Relaxed structures from a DFT study of these cases:
- a Si dangling bond (backed by one Ge, one O and one Si) with added F near the interface of HfO2/SiO2 on Si0.5Ge0.5(001) strained to Si
- a Si dangling bond (backed by one Ge, one O and one Si) near the interface of HfO2/SiO2 on Si0.5Ge0.5(001) strained to Si

They can include metastable forms and reference structures, such as a clean host or a free molecule. Learned potentials proposed many of the starting structures, and made any amorphous part.

A periodic cell (FGe40H4Hf33O130Si82, net moment 1 μB), relaxed in r2SCAN:
290
Lattice="10.8885 0 0 0 10.8885 0 1.0953 -0.3708 38.3968" pbc="T T T"
O 8.329 8.143 0.039
Si 4.04 3.895 0.138
Si 9.472 9.296 0.12
Si 2.015 7.086 0.214
Si 4.079 9.462 0.219
Si 1.612 1.759 0.258
Si 7.234 6.982 0.34
Si 7.501 1.83 0.412
Si 9.139 3.633 0.426
Si 0.25 8.144 1.38
Si 2.855 0.114 1.478
Si 5.669 2.808 1.501
Ge 5.631 8.246 1.53
Si 8.487 0.066 1.56
Si 3.03 5.508 1.571
Ge 0.091 2.812 1.673
Si 8.339 5.429 1.672
Si 4.276 1.449 2.853
Si 9.845 6.81 2.866
Ge 1.548 9.542 2.867
Ge 7.038 9.623 2.942
Ge 1.561 4.213 2.984
Ge 4.33 6.861 3.015
Ge 9.759 1.34 3.106
Ge 6.941 4.121 3.061
Si 8.492 8.188 4.207
Si 5.587 0.097 4.29
Si 2.94 2.767 4.296
Si 2.918 8.231 4.333
Ge 0.274 -0.023 4.45
Si 8.364 2.757 4.42
Si 0.178 5.511 4.409
Ge 5.641 5.518 4.498
Ge 7.211 6.867 5.697
Si 4.218 9.656 5.674
Ge 1.63 1.436 5.809
Ge 6.995 1.367 5.767
Ge 4.209 4.104 5.811
Si 9.721 4.117 5.806
Ge 1.581 6.859 5.77
Ge 9.691 9.523 5.789
Ge 6.202 8.834 6.633
Si 2.942 0.023 7.2
Si 8.408 0.074 7.197
Ge 5.621 2.735 7.192
Si 11.073 2.756 7.191
Si 2.863 5.463 7.205
Si 8.383 5.456 7.216
Ge 11.071 8.166 7.215
F 5.343 7.273 8.081
Ge 4.273 1.371 8.637
Si 9.746 1.401 8.582
Ge 1.541 4.093 8.608
Ge 6.976 4.111 8.627
Ge 1.572 9.542 8.613
Si 7.137 9.658 8.633
Ge 9.692 6.812 8.653
Si 4.095 6.54 8.858
Ge 5.694 0.006 10.025
Si 11.001 -0.034 9.979
Si 8.346 2.695 9.98
Si 2.934 2.768 10.022
Si 2.901 8.157 10.046
Si 8.326 8.198 10.025
Ge 11.061 5.433 10.077
Si 5.553 5.28 10.166
Ge 1.54 1.334 11.269
Ge 9.614 4.056 11.431
Ge 6.942 6.787 11.398
Ge 4.318 9.498 11.419
Ge 7.033 1.374 11.512
Ge 1.558 6.825 11.483
Si 9.67 9.513 11.456
Si 4.259 3.986 11.579
Si 2.938 0.061 12.669
Ge 11.035 2.619 12.724
Si 8.291 5.459 12.832
Si 11.033 8.173 12.843
Si 8.329 -0.072 12.927
Si 2.953 5.472 12.864
Ge 5.659 8.147 12.935
Si 5.628 2.667 12.964
Ge 1.529 4.043 14.055
Ge 1.619 9.586 14.06
Si 4.24 1.255 14.225
Si 9.676 6.799 14.196
Ge 9.733 1.264 14.276
Ge 6.965 4.107 14.338
Ge 4.193 6.848 14.397
Ge 7.022 9.501 14.498
Si 2.627 2.48 15.404
Si 10.885 5.201 15.382
Si 0.536 0.167 15.535
Si 8.697 2.96 15.518
Si 3.25 8.748 15.561
Si 5.044 10.382 15.573
Si 5.83 5.749 15.675
Si 8.243 7.812 15.791
O 1.547 1.38 15.958
O 9.807 4.087 15.989
O 7.032 6.766 16.107
H 0.754 5.858 16.47
O 3.089 3.284 16.74
O 8.153 2.193 16.851
O 11.195 10.238 16.94
H 5.291 -0.04 16.969
O 2.477 8.639 17.033
O 5.106 5.397 17.086
O 8.934 8.049 17.269
Si 1.281 9.341 17.899
Si 2.604 3.349 18.285
O 6.486 3.554 18.264
O 10.035 5.88 18.335
Si 7.863 2.708 18.358
O 1.08 3.95 18.39
Si 5.311 4.638 18.487
Si 9.793 7.471 18.532
O 11.228 8.215 18.578
O 9.244 3.438 18.84
O 2.69 1.863 18.893
O 3.826 4.181 18.985
Si 10.52 4.464 18.981
O 1.967 10.23 19.062
O 7.451 1.484 19.301
O 5.934 5.579 19.648
Si 2.082 0.744 19.87
O 9.003 7.723 19.956
O 0.585 1.28 20.232
O 6.684 10.059 20.317
O 10.757 4.715 20.55
Si 7.548 0.534 20.59
O 9.146 0.253 20.764
Si 6.406 5.184 21.149
O 2.952 0.578 21.215
Si 10.403 1.031 21.39
O 7.854 4.527 21.399
Si 9.216 7.986 21.549
Hf 6.02 8.794 21.654
O 5.311 4.145 21.781
O 6.409 6.657 21.851
O 10.396 8.943 21.894
O 7.098 1.202 21.981
O 3.28 5.752 21.994
O 10.044 2.414 22.235
Hf 9.74 4.461 22.158
O 4.165 8.228 22.204
O 9.344 6.576 22.404
O 7.885 8.57 22.387
O 2.872 3.139 22.505
Si 3.912 4.359 22.529
O 1.569 7.686 22.48
O 11.049 0.272 22.67
Si 3.035 7.18 22.698
O 5.408 10.278 22.909
Hf 3.171 1.03 23.128
Hf 0.71 9.226 23.447
O 11.314 4.812 23.472
O 2.599 9.949 23.618
Hf 7.609 6.64 23.667
Hf 6.599 0.847 23.87
O 4.927 1.961 23.915
O 1.605 1.807 24.062
O 6.493 5.011 24.145
O 3.861 4.599 24.185
Hf 10.452 1.534 24.293
O 8.427 1.981 24.336
O 8.882 4.865 24.279
O 3.37 7.206 24.373
O 5.902 7.621 24.364
Hf 1.864 3.823 24.501
Hf 4.456 9.193 24.456
O 11.485 7.825 24.986
Hf 10.454 6.03 25.062
O 8.759 7.457 25.115
O 10.653 10.594 25.063
O 6.238 10.147 25.223
Hf 7.524 3.607 25.338
Hf 5.063 5.926 25.309
O 3.735 0.338 25.378
O 11.019 3.074 25.585
O 1.404 5.478 25.793
O 6.602 1.671 25.878
Hf 4.565 2.203 26.049
O 2.737 3.007 26.226
O 5.61 4.013 26.256
Hf 2.178 7.317 26.335
O 3.737 8.773 26.357
O 6.725 6.273 26.643
O 3.783 6.026 26.832
O 8.62 9.773 26.85
O 9.814 5.996 26.936
Hf 6.835 -0.244 27.088
Hf 8.321 7.59 27.109
Hf 10.54 10.417 27.117
O 1.474 0.774 27.171
O 8.021 3.76 27.228
O 1.302 9.12 27.192
Hf 3.038 10.475 27.227
O 9.944 1.452 27.355
Hf 0.961 2.715 27.484
O 4.712 0.888 27.675
O 6.516 8.812 27.879
Hf 6.534 4.918 28.214
O 9.997 7.951 28.341
O 1.967 6.904 28.395
O 7.289 1.135 28.518
O 10.413 3.915 28.525
O 2.264 3.793 28.641
Hf 8.9 2.497 28.7
O 4.928 3.668 28.773
Hf 3.402 5.473 28.816
O 8.046 6.177 28.87
Hf 9.978 5.857 29.074
O 5.249 6.387 29.17
O 2.79 9.724 29.187
O 10.641 10.337 29.2
Hf 0.857 8.515 29.301
Hf 5.622 1.884 29.527
O 0.95 1.868 29.666
O 7.323 3.475 29.724
Hf 5.792 8.326 29.71
O 5.435 10.485 29.978
O 3.753 1.509 30.217
O 11.091 6.941 30.435
Hf 2.381 2.971 30.521
O 9.303 1.887 30.594
O 2.932 5.115 30.702
O 7.409 8.206 30.688
Hf 3.631 10.365 30.837
Hf 10.923 0.494 30.908
O 9.56 4.675 31.051
O 4.424 8.47 31.201
O 0.943 9.366 31.209
O 5.872 2.515 31.555
Hf 7.952 3.252 31.714
O 1.97 0.864 31.921
O 1.077 3.694 31.966
Si 10.598 4.509 32.269
Si 7.735 8.409 32.257
O 3.52 3.383 32.392
O 7.101 4.937 32.395
O 9.196 7.848 32.525
Hf 11.188 7.872 32.462
O 9.902 0.1 32.598
O 2.417 7.216 32.574
O 7.484 9.957 32.626
Si 4.854 2.608 32.832
Hf 2.534 5.189 32.778
O 7.823 1.711 32.941
O 11.256 5.817 32.939
O 3.239 9.844 33.01
O 6.522 7.596 33.073
Si 8.426 0.253 33.238
O 4.288 1.122 33.203
Si 2.775 0.481 33.307
O 4.748 5.948 33.261
Hf 4.081 7.956 33.27
O 9.778 3.587 33.364
Si 6.398 5.943 33.412
O 5.465 3.331 34.16
O 11.225 8.727 34.249
O 1.951 0.781 34.627
O 2.455 5.212 34.738
O 7.21 5.849 34.825
O 8.273 0.076 34.861
Si 10.003 3.441 35.027
O 3.437 7.631 35.125
O 11.527 2.885 35.369
O 8.802 2.524 35.561
O 3.504 2.558 35.633
O 9.672 4.926 35.558
O 9.285 7.478 35.559
Si 1.978 1.965 35.747
Si 5.131 2.819 35.69
Si 10.782 8.152 35.683
O 6.212 1.588 35.836
Si 8.52 6.066 35.777
Si 2.467 6.467 35.754
Si 7.823 1.256 35.868
O 11.85 6.996 36.056
O 5.459 3.833 36.926
O 10.835 9.243 36.919
O 1.893 1.273 37.21
O 2.913 5.902 37.212
O 7.924 5.973 37.286
O 8.168 0.795 37.367
H 5.796 9.656 37.388
H 10.713 3.687 37.492
O 4.085 7.953 38.167
O 3.955 2.4 38.379

A periodic cell (FGe40H4Hf33O130Si82, charge +1), relaxed in HSE06:
290
Lattice="10.8885 0 0 0 10.8885 0 1.0953 -0.3708 38.3968" pbc="T T T"
O 2.826 2.769 0.036
Si 4.014 3.878 0.149
O 8.283 8.144 0.079
Si 9.438 9.281 0.126
Si 1.946 7.074 0.224
Si 4.007 9.464 0.213
Si 1.579 1.753 0.261
Si 7.18 6.985 0.326
Si 7.464 1.818 0.42
Si 9.091 3.625 0.433
Si 0.174 8.118 1.42
Si 2.814 0.118 1.485
Si 5.627 2.773 1.525
Ge 5.573 8.247 1.511
Si 8.461 0.056 1.558
Si 3.003 5.508 1.557
Ge 0.047 2.804 1.667
Si 8.268 5.422 1.656
Si 4.231 1.419 2.884
Si 9.713 6.804 2.898
Ge 1.512 9.536 2.855
Ge 6.989 9.62 2.923
Ge 1.528 4.217 2.955
Ge 4.293 6.859 3.008
Ge 9.729 1.329 3.103
Ge 6.912 4.097 3.054
Si 5.567 0.075 4.3
Si 2.896 2.772 4.288
Si 2.895 8.25 4.32
Si 8.354 8.182 4.274
Ge 0.241 -0.04 4.439
Si 8.34 2.748 4.416
Si 10.99 5.494 4.351
Ge 5.613 5.502 4.47
Ge 1.471 6.886 5.666
Si 4.239 9.623 5.704
Ge 1.594 1.435 5.784
Ge 6.952 1.379 5.758
Ge 4.174 4.123 5.785
Si 9.703 4.111 5.785
Ge 7.043 6.876 5.81
Ge 9.638 9.523 5.769
Si 2.769 5.521 7.079
Si 5.611 8.303 7.091
Si 8.335 0.038 7.168
Si 2.938 0.051 7.168
Si 11.052 2.747 7.183
Ge 5.584 2.752 7.191
Si 8.391 5.466 7.201
Ge 11.033 8.182 7.19
Si 3.962 7.128 8.263
Si 9.722 1.342 8.561
Ge 4.267 1.371 8.636
Ge 7.097 4.011 8.595
Ge 1.56 4.118 8.58
Ge 9.71 6.801 8.649
Ge 7.02 9.543 8.588
Ge 1.524 9.604 8.562
F 4.87 6.005 9.268
Ge 5.69 0.028 10.038
Si 11.004 -0.013 9.98
Si 8.411 2.632 10.01
Si 2.968 2.803 9.999
Si 8.371 8.186 10.028
Si 2.877 8.255 9.98
Ge 11.083 5.427 10.064
Si 5.942 5.109 10.33
Ge 1.577 1.355 11.25
Ge 9.662 4.045 11.439
Ge 1.617 6.824 11.421
Ge 4.332 9.506 11.407
Ge 7.064 1.349 11.528
Ge 7.079 6.806 11.489
Si 9.707 9.514 11.454
Si 4.328 3.981 11.573
Si 2.964 0.069 12.661
Ge 11.077 2.608 12.729
Si 3.02 5.493 12.828
Si 11.09 8.161 12.812
Si 8.363 -0.094 12.933
Si 8.386 5.435 12.899
Ge 5.671 8.145 12.929
Si 5.671 2.652 12.979
Ge 1.595 4.049 14.016
Ge 1.649 9.589 14.042
Si 4.27 1.244 14.225
Si 9.768 6.801 14.22
Ge 9.765 1.254 14.269
Ge 7.004 4.092 14.356
Ge 4.228 6.847 14.402
Ge 7.055 9.482 14.493
Si 2.664 2.484 15.395
Si 10.964 5.187 15.387
Si 0.569 0.164 15.524
Si 8.745 2.948 15.525
Si 3.28 8.754 15.55
Si 5.082 10.372 15.563
Si 5.872 5.745 15.68
Si 8.294 7.806 15.791
O 1.571 1.388 15.907
O 9.869 4.072 15.942
O 7.091 6.749 16.068
H 0.839 5.801 16.489
O 3.092 3.29 16.73
O 8.209 2.184 16.852
O 11.239 10.243 16.924
H 5.336 -0.05 16.954
O 2.51 8.649 17.012
O 5.141 5.415 17.083
O 8.969 8.053 17.263
Si 1.32 9.35 17.894
O 6.515 3.555 18.204
Si 2.62 3.354 18.284
O 10.082 5.895 18.315
Si 7.891 2.717 18.353
O 1.105 3.966 18.395
Si 5.344 4.632 18.477
Si 9.831 7.48 18.532
O 11.264 8.225 18.555
O 9.262 3.468 18.813
O 2.695 1.869 18.879
O 3.858 4.176 18.957
Si 10.544 4.481 18.985
O 2.009 10.24 19.044
O 7.467 1.508 19.302
O 5.968 5.555 19.64
Si 2.1 0.75 19.868
O 9.043 7.733 19.946
O 0.597 1.26 20.221
O 6.691 10.073 20.3
O 10.756 4.726 20.549
Si 7.557 0.541 20.584
O 9.155 0.265 20.747
O 2.971 0.596 21.204
Si 6.411 5.186 21.158
Si 10.412 1.031 21.382
O 7.851 4.528 21.415
Si 9.227 7.987 21.546
Hf 6.022 8.804 21.639
O 5.304 4.161 21.781
O 6.407 6.664 21.838
O 10.396 8.943 21.911
O 7.108 1.199 21.975
O 3.279 5.766 21.999
O 10.058 2.417 22.219
Hf 9.741 4.466 22.165
O 4.176 8.235 22.191
O 9.342 6.576 22.391
O 7.887 8.565 22.362
O 2.877 3.156 22.51
Si 3.911 4.377 22.535
O 1.584 7.709 22.475
O 11.051 0.277 22.664
Si 3.045 7.197 22.696
O 5.433 10.27 22.91
Hf 3.167 1.045 23.125
Hf 0.722 9.237 23.45
O 11.303 4.814 23.478
O 2.615 9.964 23.608
Hf 7.608 6.65 23.66
Hf 6.605 0.855 23.865
O 4.922 1.953 23.908
O 1.602 1.825 24.047
O 3.862 4.614 24.186
O 6.497 5.025 24.152
Hf 10.457 1.547 24.282
O 8.429 1.997 24.33
O 8.881 4.876 24.27
O 3.378 7.225 24.368
O 5.906 7.626 24.365
Hf 1.865 3.837 24.508
Hf 4.465 9.205 24.458
O 11.488 7.835 24.983
Hf 10.451 6.04 25.062
O 8.758 7.453 25.111
O 10.66 10.616 25.06
O 6.239 10.166 25.227
Hf 7.522 3.62 25.342
Hf 5.067 5.934 25.316
O 3.731 0.347 25.383
O 11.026 3.076 25.585
O 1.401 5.493 25.785
O 6.601 1.688 25.862
Hf 4.563 2.206 26.039
O 2.736 3.013 26.22
O 5.609 4.022 26.256
Hf 2.179 7.327 26.336
O 3.73 8.787 26.352
O 6.722 6.28 26.651
O 3.78 6.041 26.834
O 8.628 9.777 26.848
O 9.81 6.004 26.934
Hf 6.846 -0.237 27.088
Hf 8.324 7.592 27.11
Hf 10.547 10.436 27.114
O 1.475 0.783 27.18
O 8.009 3.765 27.236
O 1.301 9.13 27.195
Hf 3.038 10.483 27.232
O 9.949 1.465 27.365
Hf 0.956 2.72 27.486
O 4.712 0.905 27.671
O 6.529 8.826 27.887
Hf 6.532 4.929 28.221
O 9.997 7.943 28.345
O 1.962 6.909 28.391
O 7.282 1.147 28.513
O 10.407 3.921 28.528
O 2.262 3.793 28.644
Hf 8.893 2.507 28.702
O 4.929 3.686 28.786
Hf 3.399 5.477 28.814
O 8.047 6.184 28.87
Hf 9.978 5.866 29.07
O 5.239 6.402 29.171
O 2.79 9.727 29.192
O 10.642 10.337 29.193
Hf 0.854 8.52 29.297
Hf 5.616 1.892 29.524
O 0.942 1.875 29.681
O 7.317 3.474 29.732
Hf 5.791 8.339 29.712
O 5.423 10.488 29.966
O 3.753 1.516 30.224
O 11.085 6.948 30.438
Hf 2.376 2.978 30.524
O 9.287 1.881 30.593
O 2.917 5.116 30.699
O 7.403 8.226 30.697
Hf 3.629 10.374 30.838
Hf 10.912 0.494 30.903
O 9.561 4.657 31.078
O 4.432 8.489 31.216
O 0.927 9.368 31.206
O 5.875 2.503 31.568
Hf 7.949 3.248 31.716
O 1.967 0.858 31.924
O 1.085 3.697 31.983
Si 10.605 4.504 32.287
Si 7.735 8.419 32.261
O 3.529 3.397 32.385
O 7.094 4.93 32.406
O 9.192 7.857 32.528
Hf 11.181 7.872 32.455
O 9.9 0.104 32.6
O 2.419 7.225 32.582
O 7.485 9.962 32.645
Si 4.849 2.609 32.832
Hf 2.537 5.199 32.772
O 11.262 5.819 32.937
O 7.836 1.719 32.962
O 3.241 9.852 33.018
O 6.527 7.6 33.074
Si 8.432 0.257 33.244
O 4.272 1.135 33.215
Si 2.767 0.484 33.309
O 4.753 5.963 33.265
Hf 4.082 7.965 33.271
O 9.801 3.589 33.397
Si 6.4 5.951 33.407
O 5.445 3.325 34.172
O 11.211 8.719 34.257
O 1.941 0.79 34.626
O 2.458 5.221 34.739
O 7.209 5.854 34.822
O 8.282 0.075 34.869
Si 10.007 3.438 35.049
O 3.448 7.634 35.139
O 11.527 2.887 35.414
O 8.816 2.512 35.591
O 9.655 4.914 35.594
O 9.287 7.465 35.581
O 3.502 2.538 35.668
Si 5.124 2.801 35.691
Si 2.471 6.474 35.747
Si 10.78 8.143 35.684
O 6.214 1.583 35.836
Si 1.973 1.956 35.754
Si 8.509 6.061 35.776
Si 7.824 1.253 35.867
O 11.858 7.004 36.068
O 10.818 9.221 36.939
O 5.448 3.796 36.951
O 1.885 1.25 37.215
O 2.894 5.905 37.219
O 7.887 5.982 37.278
O 8.137 0.794 37.379
H 5.705 9.637 37.367
H 10.672 3.673 37.505
O 3.966 7.987 38.225

A periodic cell (FGe40H4Hf33O130Si82, net moment 1 μB), relaxed in HSE06:
290
Lattice="10.8885 0 0 0 10.8885 0 1.0953 -0.3708 38.3968" pbc="T T T"
O 2.838 2.755 0.003
O 8.302 8.128 0.052
Si 9.449 9.274 0.131
Si 4.02 3.871 0.152
Si 1.962 7.071 0.232
Si 4.022 9.452 0.218
Si 1.591 1.743 0.262
Si 7.19 6.982 0.329
Si 7.471 1.812 0.43
Si 9.099 3.614 0.436
Si 0.193 8.117 1.424
Si 2.824 0.105 1.484
Si 5.634 2.772 1.527
Ge 5.587 8.241 1.521
Si 8.469 0.046 1.563
Si 3.011 5.499 1.564
Ge 0.06 2.796 1.667
Si 8.274 5.416 1.651
Si 4.238 1.415 2.876
Si 9.722 6.801 2.884
Ge 1.53 9.528 2.872
Ge 6.999 9.619 2.932
Ge 1.532 4.21 2.962
Ge 4.305 6.849 3.017
Ge 9.743 1.32 3.106
Ge 6.921 4.095 3.06
Si 5.559 0.068 4.295
Si 2.906 2.761 4.285
Si 10.985 5.493 4.345
Si 2.91 8.235 4.338
Si 8.378 8.179 4.266
Si 8.349 2.738 4.417
Ge 0.255 -0.042 4.453
Ge 5.63 5.498 4.486
Ge 1.483 6.855 5.669
Si 4.268 9.595 5.724
Ge 1.622 1.424 5.801
Ge 6.957 1.364 5.752
Ge 4.184 4.101 5.785
Si 9.715 4.099 5.786
Ge 7.087 6.873 5.807
Ge 9.657 9.509 5.78
Si 2.805 5.513 7.074
Si 5.657 8.281 7.086
Si 2.951 0.014 7.182
Si 8.346 0.037 7.167
Ge 5.598 2.74 7.189
Si 11.07 2.747 7.186
Si 8.406 5.454 7.202
Ge 11.065 8.174 7.198
Si 3.815 7.327 8.087
Ge 4.267 1.366 8.635
Si 9.702 1.373 8.559
Ge 1.582 4.126 8.574
Ge 7.055 4.054 8.598
Ge 9.716 6.804 8.649
Ge 7.031 9.542 8.585
Ge 1.513 9.615 8.598
F 4.702 6.012 9.402
Ge 5.688 0.02 10.039
Si 10.968 0.009 9.982
Si 8.379 2.669 9.997
Si 2.971 2.801 10.003
Si 8.369 8.186 10.031
Si 2.879 8.267 9.99
Ge 11.101 5.437 10.062
Si 5.838 5.172 10.28
Ge 1.568 1.358 11.245
Ge 9.661 4.056 11.425
Ge 1.627 6.84 11.43
Ge 4.322 9.51 11.42
Ge 7.062 1.355 11.521
Ge 7.059 6.798 11.468
Si 9.696 9.52 11.457
Si 4.333 3.967 11.583
Si 2.958 0.08 12.663
Ge 11.072 2.618 12.72
Si 3.018 5.485 12.825
Si 11.082 8.165 12.811
Si 8.357 -0.088 12.934
Si 8.377 5.446 12.879
Ge 5.676 8.148 12.924
Si 5.669 2.644 12.983
Ge 1.582 4.057 14.018
Ge 1.641 9.595 14.042
Si 4.262 1.251 14.232
Si 9.749 6.81 14.215
Ge 9.762 1.264 14.265
Ge 7.003 4.101 14.343
Ge 4.225 6.848 14.394
Ge 7.044 9.491 14.493
Si 2.653 2.491 15.392
Si 10.948 5.199 15.38
Si 0.565 0.174 15.522
Si 8.741 2.962 15.516
Si 3.272 8.752 15.543
Si 5.068 10.373 15.564
Si 5.87 5.751 15.67
Si 8.28 7.813 15.787
O 1.565 1.396 15.928
O 9.861 4.083 15.96
O 7.081 6.756 16.09
H 0.819 5.816 16.486
O 3.09 3.296 16.734
O 8.202 2.2 16.852
O 11.233 10.254 16.93
H 5.315 -0.058 16.961
O 2.503 8.648 17.015
O 5.144 5.404 17.081
O 8.96 8.059 17.268
Si 1.315 9.353 17.885
O 6.512 3.552 18.244
Si 2.62 3.359 18.28
O 10.076 5.902 18.332
Si 7.894 2.719 18.35
O 1.104 3.97 18.405
Si 5.339 4.635 18.476
Si 9.825 7.489 18.527
O 11.257 8.235 18.564
O 9.262 3.468 18.829
O 2.695 1.876 18.888
O 3.854 4.18 18.966
Si 10.542 4.484 18.983
O 2.004 10.239 19.047
O 7.484 1.501 19.301
O 5.957 5.566 19.644
Si 2.097 0.75 19.86
O 9.041 7.739 19.952
O 0.595 1.262 20.223
O 6.694 10.073 20.304
Si 7.561 0.542 20.583
O 10.756 4.725 20.552
O 9.155 0.258 20.768
O 2.964 0.597 21.205
Si 6.405 5.187 21.154
Si 10.416 1.031 21.385
O 7.847 4.533 21.422
Si 9.225 7.986 21.548
Hf 6.023 8.8 21.632
O 5.302 4.16 21.784
O 6.401 6.662 21.844
O 10.388 8.944 21.929
O 7.104 1.203 21.973
O 3.277 5.767 22.002
O 10.058 2.414 22.226
Hf 9.74 4.466 22.159
O 4.177 8.236 22.205
O 9.342 6.576 22.397
O 7.882 8.56 22.366
O 2.872 3.158 22.513
Si 3.909 4.377 22.535
O 1.583 7.71 22.479
O 11.062 0.279 22.667
Si 3.043 7.197 22.7
O 5.439 10.265 22.908
Hf 3.162 1.044 23.119
O 11.301 4.813 23.48
Hf 0.722 9.239 23.455
O 2.617 9.964 23.612
Hf 7.606 6.644 23.659
Hf 6.604 0.854 23.86
O 4.919 1.949 23.905
O 1.604 1.825 24.053
O 3.861 4.612 24.187
O 6.495 5.02 24.155
Hf 10.458 1.548 24.282
O 8.429 1.994 24.332
O 8.879 4.875 24.276
O 3.376 7.222 24.372
O 5.906 7.621 24.373
Hf 1.864 3.837 24.508
Hf 4.467 9.202 24.455
O 11.487 7.835 24.987
Hf 10.45 6.04 25.061
O 8.756 7.452 25.112
O 10.659 10.615 25.061
O 6.24 10.164 25.225
Hf 7.522 3.617 25.343
Hf 5.067 5.93 25.318
O 3.733 0.344 25.388
O 11.026 3.074 25.587
O 1.4 5.492 25.786
O 6.599 1.686 25.86
Hf 4.562 2.201 26.037
O 2.737 3.012 26.221
O 5.609 4.018 26.259
Hf 2.18 7.326 26.337
O 3.731 8.786 26.353
O 6.723 6.278 26.654
O 3.779 6.038 26.835
O 8.628 9.776 26.849
O 9.811 6.005 26.935
Hf 6.845 -0.236 27.086
Hf 8.324 7.59 27.111
Hf 10.548 10.434 27.116
O 1.477 0.78 27.179
O 8.01 3.764 27.236
O 1.303 9.128 27.197
Hf 3.04 10.481 27.234
O 9.95 1.463 27.366
Hf 0.959 2.717 27.488
O 4.715 0.904 27.67
O 6.527 8.827 27.885
Hf 6.535 4.927 28.223
O 9.998 7.944 28.345
O 1.967 6.911 28.392
O 7.284 1.148 28.511
O 10.409 3.921 28.526
O 2.264 3.794 28.643
Hf 8.896 2.506 28.703
O 4.931 3.687 28.79
Hf 3.402 5.476 28.817
O 8.048 6.184 28.87
Hf 9.98 5.865 29.073
O 5.242 6.403 29.171
O 2.792 9.729 29.195
O 10.644 10.336 29.194
Hf 0.855 8.518 29.3
Hf 5.619 1.891 29.527
O 0.945 1.875 29.677
O 7.321 3.474 29.731
Hf 5.791 8.34 29.713
O 5.428 10.492 29.969
O 3.754 1.517 30.218
O 11.089 6.944 30.434
Hf 2.378 2.978 30.525
O 9.292 1.881 30.591
O 2.919 5.113 30.698
O 7.405 8.226 30.693
Hf 3.633 10.377 30.842
Hf 10.915 0.493 30.905
O 9.565 4.659 31.072
O 4.433 8.49 31.212
O 0.924 9.366 31.206
O 5.875 2.505 31.564
Hf 7.952 3.249 31.72
O 1.969 0.856 31.918
O 1.085 3.695 31.981
Si 10.606 4.502 32.286
Si 7.738 8.416 32.259
O 3.53 3.393 32.382
O 7.094 4.932 32.397
O 9.195 7.852 32.517
Hf 11.185 7.871 32.464
O 9.901 0.105 32.597
O 2.422 7.222 32.578
O 7.49 9.959 32.64
Si 4.851 2.607 32.832
Hf 2.54 5.196 32.778
O 7.834 1.712 32.949
O 11.265 5.817 32.934
O 3.238 9.849 33.013
O 6.529 7.598 33.069
Si 8.433 0.255 33.245
O 4.274 1.126 33.196
Si 2.767 0.482 33.307
O 4.755 5.961 33.26
Hf 4.082 7.962 33.277
O 9.796 3.589 33.389
Si 6.402 5.949 33.406
O 5.449 3.32 34.168
O 11.208 8.724 34.254
O 1.94 0.788 34.62
O 2.465 5.221 34.737
O 7.213 5.852 34.815
O 8.281 0.075 34.866
Si 10.006 3.437 35.05
O 3.446 7.631 35.132
O 11.529 2.883 35.397
O 3.503 2.537 35.644
O 8.812 2.51 35.574
O 9.656 4.915 35.582
O 9.287 7.466 35.563
Si 5.126 2.8 35.695
Si 10.778 8.145 35.687
O 6.214 1.578 35.826
Si 1.975 1.953 35.755
Si 8.511 6.063 35.778
Si 2.471 6.471 35.755
Si 7.825 1.25 35.873
O 11.854 6.997 36.045
O 5.451 3.797 36.944
O 10.826 9.219 36.935
O 1.892 1.246 37.207
O 2.89 5.904 37.219
O 7.887 5.985 37.272
O 8.146 0.794 37.376
H 5.722 9.628 37.371
H 10.664 3.648 37.496
O 3.994 7.968 38.204
